Relaxed structures from a DFT study of the gas-phase abstraction TiF4 + SiH3 → TiF3 + SiH3F

They can include metastable forms and fragments. Learned potentials proposed many of the starting structures.

The products' complex (4 F, 3 H, 1 Si and 1 Ti atoms, doublet), relaxed in ωB97X-D3(BJ):
9
pbc="F F F"
Ti 1.407 -0.975 0.416
F 1.561 -1.402 2.146
F 0.37 0.866 0.298
F -0.215 -1.505 -0.328
F 2.738 -0.927 -0.777
Si -1.186 0.919 -0.335
H -2.074 0.144 0.544
H -1.472 2.367 -0.218
H -1.13 0.513 -1.746

The reactants' complex (4 F, 3 H, 1 Si and 1 Ti atoms, doublet), relaxed in ωB97X-D3(BJ):
9
pbc="F F F"
Ti 0.807 -0.92 -0.82
F 1.942 -0.237 0.333
F -0.405 -1.965 -0.097
F 1.779 -1.99 -1.803
F 0.154 0.245 -1.962
Si -0.904 1.023 0.918
H -0.838 0.508 2.308
H -0.257 2.35 0.767
H -2.277 0.985 0.355
